Relaxed structures: C2/c Cu6Sn5(001) on Pnma PtSi(011)

2 cells of Cu6Sn5(001) on 2 of PtSi(011), with [010] along [01-1]; the film is strained by +2.5% and −4.1% in the plane and +1.1% along its normal. The learned potential PET-MAD placed the film on the substrate, for up to three pairs of terminations. DFT then relaxed up to 6 Å on each side of the interface, with the rest of the substrate held and the rest of the film rigid, and the same atoms of each slab alone.

The strained slab of C2/c Cu6Sn5(001) alone (36 Cu and 30 Sn atoms), relaxed in r2SCAN+rVV10:
66
Lattice="0 6.9418 0 -11.2212 0 0 0 0 26.88" pbc="T T F"
Cu -6.314 0.044 6.734
Sn -7.521 2.366 6.66
Cu -0.703 3.515 6.734
Sn -1.91 5.837 6.66
Cu -8.695 0.103 7.437
Cu -3.085 3.574 7.437
Sn -4.172 1.254 7.467
Sn -9.783 4.725 7.466
Cu -9.991 2.207 7.814
Cu -4.38 5.677 7.814
Cu -5.537 3.433 8.147
Cu -11.148 6.904 8.147
Sn -1.241 2.172 8.816
Sn -6.852 5.643 8.816
Cu -8.005 3.286 9.185
Cu -2.395 6.757 9.185
Sn -9.123 0.93 9.935
Sn -3.513 4.401 9.936
Cu -10.336 3.296 10.235
Cu -4.725 6.767 10.235
Sn -5.904 2.165 10.418
Sn -0.293 5.636 10.419
Cu -1.474 3.291 11.253
Cu -7.084 6.761 11.253
Sn -2.565 0.851 11.616
Sn -8.176 4.322 11.616
Cu -3.891 3.119 12.208
Cu -9.501 6.59 12.208
Cu -5.118 0.963 12.66
Sn -10.736 1.904 12.661
Cu -10.729 4.434 12.66
Sn -5.125 5.375 12.661
Cu -6.348 3.117 13.117
Cu -0.738 6.588 13.117
Sn -7.649 0.855 13.717
Sn -2.038 4.325 13.717
Cu -8.777 3.268 14.052
Cu -3.167 6.739 14.052
Sn -4.259 2.204 14.823
Sn -9.87 5.675 14.823
Cu -11.109 3.29 15.115
Cu -5.498 6.761 15.115
Sn -1.159 0.914 15.379
Sn -6.77 4.385 15.379
Cu -2.208 3.288 16.191
Cu -7.819 6.759 16.191
Sn -8.92 2.234 16.497
Sn -3.309 5.705 16.497
Cu -10.245 0.032 17.074
Cu -4.635 3.503 17.074
Cu -0.252 2.165 17.471
Cu -5.862 5.636 17.471
Sn -5.838 1.263 17.555
Sn -0.228 4.734 17.555
Cu -1.514 0.064 17.961
Cu -7.125 3.535 17.961
Sn -2.886 2.315 18.768
Sn -8.496 5.786 18.768
Cu -9.489 3.283 18.907
Cu -3.879 6.754 18.907
Cu -0.646 3.287 19.692
Cu -6.257 6.757 19.692
Sn -10.691 0.874 19.778
Sn -5.081 4.345 19.778
Sn -7.529 2.021 20.183
Sn -1.919 5.492 20.183

The interface (36 Cu, 32 Pt, 32 Si and 30 Sn atoms), relaxed in r2SCAN+rVV10:
130
Lattice="0 6.9418 0 -11.2212 0 0 0 0 40.32" pbc="T T F"
Si -6.581 3.049 7.149
Si -0.97 3.049 7.149
Si -7.446 6.523 7.154
Si -1.835 6.523 7.154
Pt -8.42 1.65 7.963
Pt -2.809 1.65 7.963
Pt -5.614 5.12 7.966
Pt -0.003 5.12 7.966
Pt -5.656 1.035 8.201
Pt -0.045 1.035 8.201
Pt -8.376 4.506 8.196
Pt -2.765 4.506 8.196
Si -10.206 3.086 8.927
Si -4.596 3.086 8.927
Si -9.436 6.557 8.931
Si -3.825 6.557 8.931
Si -7.383 1.318 10.079
Si -1.773 1.318 10.079
Si -6.643 4.788 10.082
Si -1.032 4.788 10.082
Pt -8.416 3.368 10.949
Pt -2.805 3.368 10.949
Pt -5.612 6.839 10.952
Pt -0.002 6.839 10.952
Pt -11.199 2.785 11.213
Pt -5.589 2.785 11.213
Pt -8.439 6.256 11.211
Pt -2.828 6.256 11.211
Si -9.411 1.371 12.086
Si -3.8 1.371 12.086
Si -10.226 4.842 12.086
Si -4.616 4.842 12.086
Si -1.789 3.136 13.142
Si -6.648 6.609 13.146
Si -7.44 3.135 13.161
Si -0.994 6.602 13.154
Pt -5.659 1.722 13.966
Pt -0.022 1.72 13.98
Pt -8.394 5.186 14.044
Pt -2.772 5.197 13.978
Pt -5.602 4.618 14.231
Pt -8.452 1.147 14.328
Pt -2.828 1.148 14.281
Pt -11.193 4.612 14.288
Si -3.852 3.199 15.114
Si -4.589 6.668 15.095
Si -9.45 3.184 15.226
Si -10.208 6.67 15.166
Si -6.723 1.417 16.25
Si -1.044 1.462 16.244
Si -7.496 4.931 16.342
Si -1.866 4.949 16.269
Pt -5.633 3.47 16.904
Pt -2.885 0.11 17.035
Pt -0.035 3.47 17.01
Pt -8.556 0.05 17.138
Pt -5.639 6.292 17.187
Pt -2.853 2.974 17.254
Pt -0.107 6.381 17.258
Pt -8.483 2.924 17.466
Si -4.645 1.49 18.025
Si -9.522 4.991 18.194
Si -3.937 4.958 18.238
Si -10.401 1.532 18.388
Cu -6.766 0.911 18.936
Cu -0.611 4.593 19.253
Sn -1.869 6.862 19.629
Sn -7.223 3.424 19.904
Cu -8.761 1.251 20.145
Cu -2.986 4.538 20.279
Sn -4.308 2.182 20.539
Sn -9.834 5.729 20.67
Cu -11.081 1.222 20.755
Cu -5.323 4.612 21.209
Sn -6.514 0.084 21.406
Sn -0.833 3.538 21.564
Cu -2.132 1.214 21.98
Cu -7.743 4.764 22.17
Sn -9.015 2.506 22.493
Sn -3.404 5.944 22.63
Cu -3.339 3.398 22.652
Cu -8.943 6.928 22.757
Cu -4.65 1.254 23.033
Cu -10.21 4.741 23.131
Sn -0.325 0.082 23.561
Sn -5.93 3.522 23.659
Cu -7.04 1.116 23.968
Cu -1.426 4.592 23.989
Sn -2.502 2.149 24.751
Sn -8.088 5.64 24.81
Cu -9.364 1.082 25.043
Cu -3.753 4.553 25.043
Sn -4.997 0.001 25.339
Sn -10.608 3.472 25.339
Cu -0.472 1.054 26.106
Cu -6.083 4.525 26.106
Sn -7.208 2.111 26.445
Sn -1.597 5.582 26.445
Cu -2.899 0.908 27.045
Cu -8.51 4.379 27.045
Cu -9.737 2.223 27.497
Sn -4.134 3.164 27.498
Cu -4.127 5.694 27.497
Sn -9.744 6.635 27.498
Cu -5.357 0.905 27.955
Cu -10.968 4.376 27.955
Sn -1.07 2.147 28.544
Sn -6.68 5.617 28.544
Cu -7.792 1.043 28.922
Cu -2.182 4.514 28.922
Sn -8.858 3.459 29.697
Sn -3.248 6.93 29.697
Cu -10.122 1.135 29.91
Cu -4.511 4.606 29.91
Sn -5.777 2.241 30.14
Sn -0.167 5.712 30.14
Cu -1.229 1.188 30.984
Cu -6.84 4.659 30.984
Sn -8.027 0.168 31.554
Sn -2.416 3.639 31.554
Cu -3.583 1.306 31.964
Cu -9.193 4.777 31.964
Cu -4.928 3.425 32.276
Cu -10.539 6.896 32.276
Sn -10.454 2.461 32.418
Sn -4.844 5.932 32.418
Cu -5.966 1.251 32.615
Cu -0.355 4.722 32.615
Sn -7.443 3.233 33.264
Sn -1.832 6.704 33.264

The strained slab of C2/c Cu6Sn5(001) alone (36 Cu and 30 Sn atoms), relaxed in r2SCAN+rVV10:
66
Lattice="0 6.9418 0 -11.2212 0 0 0 0 26.88" pbc="T T F"
Cu -6.323 1.493 6.553
Cu -0.714 4.96 6.55
Sn -1.975 0.171 6.796
Sn -7.588 3.643 6.796
Sn -4.005 2.255 7.201
Sn -9.618 5.727 7.202
Cu -8.578 1.153 7.381
Cu -2.967 4.624 7.38
Cu -10.999 0.929 8.233
Cu -5.389 4.398 8.232
Sn -0.778 3.367 8.485
Sn -6.388 6.837 8.484
Cu -2.168 1.235 9.239
Cu -7.779 4.706 9.239
Sn -9.055 2.478 9.562
Cu -3.433 3.381 9.637
Sn -3.445 5.949 9.561
Cu -9.043 6.852 9.637
Cu -4.662 1.251 10.04
Cu -10.273 4.723 10.04
Sn -5.957 3.448 10.705
Sn -0.347 6.919 10.705
Cu -7.105 1.046 10.959
Cu -1.495 4.517 10.959
Sn -2.557 2.139 11.772
Sn -8.168 5.61 11.772
Cu -9.414 1.075 12.063
Cu -3.803 4.546 12.063
Sn -10.658 3.465 12.359
Sn -5.047 6.936 12.359
Cu -0.522 1.048 13.127
Cu -6.133 4.519 13.127
Sn -7.258 2.104 13.465
Sn -1.647 5.575 13.465
Cu -2.949 0.901 14.066
Cu -8.56 4.372 14.066
Cu -9.787 2.216 14.518
Sn -4.184 3.157 14.518
Cu -4.177 5.687 14.518
Sn -9.794 6.628 14.518
Cu -5.407 0.899 14.975
Cu -11.018 4.37 14.975
Sn -1.12 2.14 15.565
Sn -6.73 5.611 15.565
Cu -7.842 1.036 15.942
Cu -2.232 4.507 15.942
Sn -8.908 3.453 16.717
Sn -3.297 6.923 16.717
Cu -10.172 1.129 16.93
Cu -4.561 4.6 16.93
Sn -5.827 2.235 17.16
Sn -0.216 5.705 17.16
Cu -1.279 1.182 18.004
Cu -6.89 4.652 18.004
Sn -8.077 0.161 18.574
Sn -2.466 3.632 18.574
Cu -3.633 1.3 18.984
Cu -9.243 4.771 18.984
Cu -4.978 3.418 19.296
Cu -10.589 6.889 19.296
Sn -10.504 2.454 19.438
Sn -4.894 5.925 19.438
Cu -6.016 1.244 19.635
Cu -0.405 4.715 19.635
Sn -7.492 3.226 20.285
Sn -1.882 6.697 20.285

The interface (36 Cu, 32 Pt, 32 Si and 30 Sn atoms), relaxed in r2SCAN+rVV10:
130
Lattice="0 6.9418 0 -11.2212 0 0 0 0 40.32" pbc="T T F"
Si -6.581 3.049 7.186
Si -0.97 3.049 7.186
Si -7.446 6.523 7.191
Si -1.835 6.523 7.191
Pt -8.42 1.65 8
Pt -2.809 1.65 8
Pt -5.614 5.12 8.003
Pt -0.003 5.12 8.003
Pt -5.656 1.035 8.238
Pt -0.045 1.035 8.238
Pt -8.376 4.506 8.233
Pt -2.765 4.506 8.233
Si -10.206 3.086 8.964
Si -4.596 3.086 8.964
Si -9.436 6.557 8.968
Si -3.825 6.557 8.968
Si -7.383 1.318 10.116
Si -1.773 1.318 10.116
Si -6.643 4.788 10.119
Si -1.032 4.788 10.119
Pt -8.416 3.368 10.986
Pt -2.805 3.368 10.986
Pt -5.612 6.839 10.989
Pt -0.002 6.839 10.989
Pt -11.199 2.785 11.25
Pt -5.589 2.785 11.25
Pt -8.439 6.256 11.248
Pt -2.828 6.256 11.248
Si -9.411 1.371 12.123
Si -3.8 1.371 12.123
Si -10.226 4.842 12.123
Si -4.616 4.842 12.123
Si -7.401 3.126 13.186
Si -1.785 3.132 13.179
Si -6.607 6.593 13.188
Si -0.984 6.61 13.194
Pt -5.625 1.708 14.023
Pt -0.005 1.737 14.026
Pt -2.749 5.186 14.033
Pt -8.363 5.174 14.058
Pt -8.41 1.132 14.321
Pt -2.808 1.138 14.299
Pt -11.172 4.611 14.308
Pt -5.568 4.61 14.317
Si -10.176 6.672 15.147
Si -9.428 3.171 15.222
Si -3.799 3.193 15.177
Si -4.552 6.653 15.172
Si -6.637 1.424 16.286
Si -0.99 1.472 16.303
Si -7.417 4.927 16.345
Si -1.791 4.911 16.324
Pt -2.808 0.057 17.018
Pt -5.579 3.501 17.018
Pt -8.443 0.044 17.093
Pt -11.166 3.483 17.062
Pt -2.785 2.938 17.316
Pt -5.572 6.337 17.301
Pt -0.004 6.384 17.259
Pt -8.403 2.876 17.421
Si -4.596 1.462 18.031
Si -9.437 4.96 18.082
Si -3.845 4.959 18.322
Si -10.268 1.513 18.363
Cu -8.272 1.077 19.649
Sn -1.381 6.528 19.624
Sn -6.689 3.116 19.662
Cu -2.59 4.325 20.135
Sn -3.698 1.976 20.382
Sn -9.408 5.622 20.519
Cu -10.591 1.069 20.702
Cu -4.903 4.56 20.883
Sn -6.146 0.016 21
Sn -0.364 3.461 21.175
Cu -1.652 1.045 21.868
Cu -7.265 4.599 21.877
Sn -8.524 2.294 22.265
Cu -2.849 3.221 22.496
Sn -2.968 5.756 22.498
Cu -8.465 6.729 22.607
Cu -4.203 1.071 22.816
Cu -9.733 4.529 22.894
Sn -5.443 3.374 23.386
Sn -11.05 6.831 23.38
Cu -6.554 0.953 23.736
Cu -0.932 4.395 23.763
Sn -1.971 1.964 24.545
Sn -7.555 5.446 24.593
Cu -8.876 0.898 24.856
Cu -3.258 4.344 24.867
Sn -10.103 3.286 25.122
Sn -4.493 6.757 25.122
Cu -11.189 0.869 25.89
Cu -5.579 4.34 25.89
Sn -6.704 1.925 26.228
Sn -1.093 5.396 26.228
Cu -2.395 0.722 26.829
Cu -8.006 4.193 26.829
Cu -9.233 2.038 27.281
Sn -3.629 2.978 27.282
Cu -3.622 5.509 27.281
Sn -9.24 6.449 27.282
Cu -4.853 0.72 27.738
Cu -10.463 4.191 27.738
Sn -0.542 1.929 28.338
Sn -6.153 5.4 28.338
Cu -7.27 0.871 28.662
Cu -1.659 4.342 28.662
Sn -8.381 3.254 29.493
Sn -2.771 6.725 29.493
Cu -9.602 0.933 29.721
Cu -3.991 4.404 29.721
Sn -5.228 2.019 29.983
Sn -10.839 5.49 29.983
Cu -0.712 0.886 30.747
Cu -6.322 4.357 30.747
Sn -1.85 3.258 31.097
Sn -7.461 6.729 31.097
Cu -3.162 1.069 31.78
Cu -8.773 4.54 31.78
Cu -4.353 3.253 32.136
Cu -9.964 6.724 32.136
Sn -10.126 2.333 32.269
Sn -4.516 5.803 32.269
Cu -5.64 1.161 32.477
Cu -0.029 4.631 32.477
Cu -8.042 1.107 33.185
Cu -2.431 4.578 33.185
Sn -6.824 3.396 33.252
Sn -1.213 6.866 33.252

The strained slab of C2/c Cu6Sn5(001) alone (36 Cu and 30 Sn atoms), relaxed in r2SCAN+rVV10:
66
Lattice="0 6.9418 0 -11.2212 0 0 0 0 26.88" pbc="T T F"
Sn -6.808 3.071 6.639
Sn -1.197 6.542 6.639
Sn -3.66 1.915 7.085
Sn -9.271 5.386 7.085
Cu -8.072 0.851 7.165
Cu -2.462 4.322 7.165
Cu -10.457 0.821 7.943
Cu -4.847 4.292 7.943
Sn -0.212 3.337 8.03
Sn -5.822 6.808 8.03
Cu -1.598 1.078 8.882
Cu -7.209 4.549 8.882
Sn -8.493 2.284 9.318
Sn -2.883 5.755 9.318
Cu -2.857 3.193 9.393
Cu -8.468 6.664 9.393
Cu -4.087 1.056 9.768
Cu -9.697 4.527 9.768
Sn -5.4 3.277 10.373
Sn -11.011 6.748 10.373
Cu -6.519 0.855 10.666
Cu -0.908 4.326 10.666
Sn -1.948 1.936 11.473
Sn -7.558 5.407 11.473
Cu -8.843 0.849 11.77
Cu -3.232 4.32 11.77
Sn -10.083 3.261 12.057
Sn -4.472 6.732 12.057
Cu -11.169 0.844 12.825
Cu -5.559 4.314 12.825
Sn -6.684 1.9 13.163
Sn -1.073 5.371 13.163
Cu -2.375 0.697 13.764
Cu -7.985 4.168 13.764
Cu -9.213 2.012 14.216
Sn -3.609 2.953 14.217
Cu -3.602 5.483 14.216
Sn -9.22 6.424 14.217
Cu -4.832 0.695 14.673
Cu -10.443 4.165 14.673
Sn -0.522 1.903 15.273
Sn -6.133 5.374 15.273
Cu -7.25 0.845 15.597
Cu -1.639 4.316 15.597
Sn -8.361 3.229 16.428
Sn -2.75 6.7 16.428
Cu -9.582 0.908 16.655
Cu -3.971 4.379 16.655
Sn -5.208 1.993 16.918
Sn -10.819 5.464 16.918
Cu -0.692 0.86 17.682
Cu -6.302 4.331 17.682
Sn -1.83 3.232 18.031
Sn -7.441 6.703 18.031
Cu -3.142 1.043 18.715
Cu -8.753 4.514 18.715
Cu -4.333 3.227 19.071
Cu -9.943 6.698 19.071
Sn -10.106 2.307 19.203
Sn -4.496 5.778 19.203
Cu -5.62 1.135 19.412
Cu -0.009 4.606 19.412
Cu -8.022 1.081 20.12
Cu -2.411 4.552 20.12
Sn -6.804 3.37 20.187
Sn -1.193 6.841 20.187
